Relaxed crystal structures

ScCu2As2 (P-3m1), relaxed in r2SCAN:
{"group": "P-3m1", "cell": {"a": 3.95, "c": 6.33}, "sites": [["Sc", "1a", 0, 0, 0], ["Cu", "2d", "1/3", "2/3", 0.3649], ["As", "2d", "1/3", "2/3", 0.7533]]}

ZrCu2P2 (P-3m1), relaxed in PBEsol:
{"group": "P-3m1", "cell": {"a": 3.772, "c": 6.087}, "sites": [["Zr", "1a", 0, 0, 0], ["Cu", "2d", "1/3", "2/3", 0.3585], ["P", "2d", "1/3", "2/3", 0.7471]]}
